Relaxed surfaces of Sc3Si5 (P-62m)

Miller indices refer to the conventional cell with roughly a = 6.4 Å, c = 3.9 Å. A slab's termination, or an adsorbate's site, needn't be the most stable one. Unless it was free, the lattice is the bulk crystal's, which may come from another functional.

A (10-10) slab (9 Sc and 15 Si atoms), relaxed in r2SCAN with the first 8 atoms held:
24
Lattice="3.8841 0 0 0 6.3018 0 0 0 29.8945" pbc="T T F"
Sc 0 0.886 12.907
Si 1.942 4.742 12.907
Si 1.942 2.355 14.286
Si 1.942 0 14.727
Sc 0 4.284 14.869
Sc 0 1.133 16.403
Si 1.942 3.151 16.546
Si 1.942 5.506 16.987
Si 1.942 1.914 7.431
Sc 0 3.908 7.586
Si 1.942 5.578 8.7
Si 1.942 3.207 9.337
Sc 0 1.204 9.445
Sc 0 4.299 10.977
Si 1.942 6.3 11.036
Si 1.942 2.337 11.536
Si 1.942 1.596 18.381
Sc 0 4.045 18.359
Si 1.942 5.498 19.875
Si 1.942 3.152 20.185
Sc 0 1.125 20.395
Sc 0 4.28 21.834
Si 1.942 6.213 22.181
Si 1.942 2.252 22.335

A (10-10) slab (9 Sc and 15 Si atoms), relaxed in r2SCAN with the first 8 atoms held:
24
Lattice="3.8841 0 0 0 6.3018 0 0 0 29.7386" pbc="T T F"
Sc 0 1.133 12.907
Si 1.942 3.151 13.05
Si 1.942 5.506 13.491
Si 1.942 1.591 14.869
Sc 0 4.036 14.869
Si 1.942 5.506 16.247
Si 1.942 3.151 16.688
Sc 0 1.133 16.831
Si 1.942 6.013 7.357
Si 1.942 2.057 7.681
Sc 0 3.988 7.824
Sc 0 0.798 9.283
Si 1.942 5.023 9.487
Si 1.942 2.676 10.069
Si 1.942 0.237 11.247
Sc 0 4.348 11.433
Sc 0 4.348 18.305
Si 1.942 0.237 18.491
Si 1.942 2.676 19.67
Si 1.942 5.023 20.252
Sc 0 0.798 20.455
Sc 0 3.988 21.915
Si 1.942 2.057 22.058
Si 1.942 6.013 22.382

A (11-21) slab (30 Sc and 50 Si atoms), relaxed in r2SCAN with the first 28 atoms held:
80
Lattice="7.4026 0 0 1.2887 14.749 0 0 0 27.1349" pbc="T T F"
Sc 1.074 4.002 11.477
Sc 3.966 6.653 11.477
Sc 1.718 11.377 11.477
Sc 4.611 14.028 11.477
Sc 5.794 1.755 11.668
Sc 6.438 9.13 11.668
Si 1.052 0.892 11.751
Si 7.067 6.404 11.751
Si 1.696 8.266 11.751
Si 7.711 13.779 11.751
Si 3.734 4.003 12.344
Si 4.379 11.377 12.344
Si 0.375 2.284 13.58
Si 5.739 7.2 13.58
Si 1.019 9.658 13.58
Si 6.384 14.575 13.58
Sc 3.112 1.778 13.924
Sc 6.004 4.429 13.924
Sc 3.756 9.153 13.924
Sc 6.649 11.804 13.924
Sc 1.074 6.906 14.115
Sc 1.718 14.28 14.115
Si 1.702 4.18 14.198
Si 3.734 6.042 14.198
Si 2.347 11.555 14.198
Si 4.379 13.417 14.198
Si 5.772 1.779 14.791
Si 6.417 9.154 14.791
Si 5.995 1.51 8.275
Si 1.216 4.273 8.44
Si 4.305 13.916 8.431
Si 3.726 6.62 8.514
Si 1.759 11.628 8.506
Sc 1.226 1.468 9.089
Sc 6.43 6.231 9.124
Sc 2.023 8.886 9.102
Sc 7.107 13.577 9.085
Si 3.97 1.1 9.224
Si 6.591 3.51 9.205
Sc 3.806 3.955 9.317
Si 4.818 8.555 9.261
Si 7.156 10.68 9.262
Sc 4.382 11.34 9.358
Si 1.708 6.218 9.729
Si 2.388 13.545 9.776
Si 3.067 2.048 11.17
Si 5.746 4.487 11.182
Si 3.718 9.412 11.178
Si 6.392 11.872 11.155
Si 0.464 5.112 16.081
Si 2.906 7.361 16.09
Si 1.146 12.518 16.122
Si 3.53 14.692 16.108
Sc 0.696 2.254 16.383
Sc 5.743 6.868 16.361
Sc 1.336 9.638 16.357
Sc 6.374 14.27 16.366
Sc 3.159 4.622 16.531
Sc 3.841 11.97 16.525
Si 5.854 3.923 16.638
Si 4.297 9.25 16.624
Si 6.531 11.29 16.641
Si 3.6 1.857 16.661
Si 0.808 7.219 17.839
Si 7.374 0.011 18.004
Si 2.558 2.845 18.643
Si 4.995 5.083 18.643
Si 3.152 10.059 18.63
Si 5.806 12.493 18.617
Sc 5.327 2.274 18.728
Sc 7.713 4.641 18.73
Sc 3.422 7.387 18.731
Sc 2.669 0.017 18.771
Sc 5.913 9.699 18.78
Sc 1.119 12.078 18.783
Si 6.198 6.992 19.24
Si 0.56 1.909 19.339
Si 1.141 9.166 19.303
Si 6.767 14.411 19.411
Si 3.781 12.053 19.59

A (11-20) slab (12 Sc and 20 Si atoms), relaxed in r2SCAN with the first 12 atoms held:
32
Lattice="3.8841 0 0 0 10.915 0 0 0 26.7079" pbc="T T F"
Si 1.942 0 11.365
Sc 0 1.962 11.824
Sc 0 8.953 11.824
Sc 0 5.457 12.071
Si 1.942 3.638 12.956
Si 1.942 7.277 12.956
Si 1.942 1.378 13.752
Si 1.942 9.537 13.752
Si 1.942 5.457 14.516
Sc 0 3.496 14.974
Sc 0 7.419 14.974
Sc 0 0 15.221
Si 1.942 1.758 7.424
Si 1.942 9.157 7.424
Sc 0 3.463 8.601
Si 1.942 5.457 8.642
Sc 0 7.452 8.601
Sc 0 0 8.671
Si 1.942 1.748 9.723
Si 1.942 9.167 9.723
Si 1.942 3.945 10.614
Si 1.942 6.97 10.614
Si 1.942 1.833 16.111
Si 1.942 9.082 16.111
Si 1.942 4.055 17.033
Si 1.942 6.86 17.033
Si 1.942 0 17.628
Sc 0 2.083 18.103
Sc 0 8.832 18.103
Sc 0 5.457 18.59
Si 1.942 3.569 19.338
Si 1.942 7.346 19.338

A (20-21) slab (30 Sc and 50 Si atoms), relaxed in r2SCAN:
80
Lattice="6.3018 0 0 0 18.9873 0 0 0 26.064" pbc="T T F"
Si 4.728 1.475 7.447
Si 3.22 5.851 8.066
Si 6.265 15.324 8.055
Sc 5.06 17.729 8.103
Sc 2.018 8.211 8.184
Si 0.677 0.743 8.49
Sc 2.468 3.164 8.542
Si 0.911 5.582 8.517
Si 3.957 15.098 8.527
Si 4.04 10.125 8.59
Si 0.102 10.024 8.749
Sc 5.42 12.688 8.651
Si 3.096 0.448 8.786
Sc 5.216 7.452 9.244
Sc 1.979 16.928 9.214
Si 1.446 14.149 9.5
Si 4.651 4.681 9.56
Sc 5.097 2.007 10.238
Sc 1.987 11.505 10.176
Si 6.288 18.501 10.409
Si 3.179 8.992 10.467
Si 0.723 4.062 10.564
Si 3.812 13.582 10.607
Si 0.829 8.784 10.758
Sc 5.472 15.851 10.85
Si 3.938 18.221 10.797
Sc 2.349 6.366 10.87
Si 3.114 3.719 11.162
Si 6.234 13.209 11.177
Sc 2.011 1.162 11.386
Sc 5.183 10.641 11.416
Si 4.711 7.927 11.947
Si 1.523 17.427 11.909
Sc 5.172 5.215 12.393
Sc 1.992 14.709 12.371
Si 0.044 2.709 12.58
Si 3.174 12.188 12.594
Sc 5.461 0.034 13.032
Si 3.975 2.436 13
Sc 2.31 9.541 13.032
Si 0.808 11.924 13.016
Si 3.959 16.639 13.048
Si 0.824 7.14 13.064
Si 3.195 6.866 13.484
Si 0.023 16.375 13.47
Sc 2.021 4.36 13.671
Sc 5.143 13.854 13.693
Si 1.56 1.648 14.117
Si 4.674 11.136 14.155
Sc 2.032 17.921 14.648
Sc 5.162 8.413 14.678
Si 6.265 5.856 14.902
Si 3.084 15.354 14.887
Sc 5.5 3.209 15.194
Sc 2.321 12.711 15.214
Si 3.98 0.792 15.306
Si 0.787 10.342 15.267
Si 3.874 5.514 15.5
Si 0.661 14.981 15.457
Si 0.028 0.584 15.597
Si 3.137 10.062 15.655
Sc 1.946 7.568 15.826
Sc 5.138 17.057 15.888
Si 1.5 4.895 16.504
Si 4.597 14.414 16.564
Sc 2.065 2.123 16.82
Sc 5.13 11.635 16.85
Si 6.247 9.128 17.278
Si 3.253 18.539 17.315
Sc 2.27 15.875 17.413
Si 4.062 3.994 17.547
Sc 5.619 6.412 17.522
Si 0.807 13.465 17.537
Si 0.889 18.438 17.474
Si 3.828 8.832 17.574
Sc 5.168 1.365 17.88
Si 0.069 3.725 17.998
Sc 1.909 10.833 17.961
Si 3.114 13.239 18.009
Si 1.577 8.101 18.617

A (21-31) slab (18 Sc and 30 Si atoms), relaxed in r2SCAN with the first 18 atoms held:
48
Lattice="7.4026 0 0 1.3936 9.9053 0 0 0 25.1758" pbc="T T F"
Sc 3.112 7.096 10.439
Sc 6.004 4.527 11.094
Si 1.702 4.836 11.298
Si 5.772 7.309 11.279
Si 5.739 1.757 11.445
Si 3.734 3.031 11.758
Sc 1.074 2.174 11.891
Si 2.413 9.28 12.052
Sc 5.15 9.855 12.26
Sc 8.042 7.286 12.915
Si 6.417 0.163 13.101
Si 3.74 7.595 13.119
Si 7.777 4.516 13.267
Si 5.772 5.791 13.579
Sc 3.112 4.934 13.713
Si 3.057 2.134 13.874
Sc 5.794 2.709 14.082
Sc 1.284 0.14 14.737
Si 3.169 6.134 7.637
Sc 3.388 8.877 7.591
Si 6.064 9.464 7.572
Si 5.724 3.906 8.115
Si 1.164 7.255 8.105
Si 1.241 1.506 8.308
Sc 5.806 6.63 8.317
Sc 1.11 4.392 8.654
Sc 3.957 1.797 9.213
Si 3.789 4.576 9.326
Si 6.739 2.291 9.398
Si 5.223 8.913 9.62
Sc 7.922 9.41 9.866
Si 1.878 0.121 10.092
Si 7.79 6.563 10.236
Si 4.325 0.471 14.957
Si 2.434 7.275 15.047
Si 0.908 2.884 15.269
Si 7.839 8.5 15.413
Sc 5.176 7.716 15.572
Si 5.132 4.946 15.775
Sc 7.818 5.58 15.922
Sc 3.386 2.846 16.498
Si 3.176 5.8 16.747
Si 6.354 3.278 16.846
Si 3.148 0.115 17.085
Sc 5.908 0.585 17.154
Si 1.169 1.354 17.313
Sc 2.375 8.391 17.512
Si 7.199 7.724 17.562
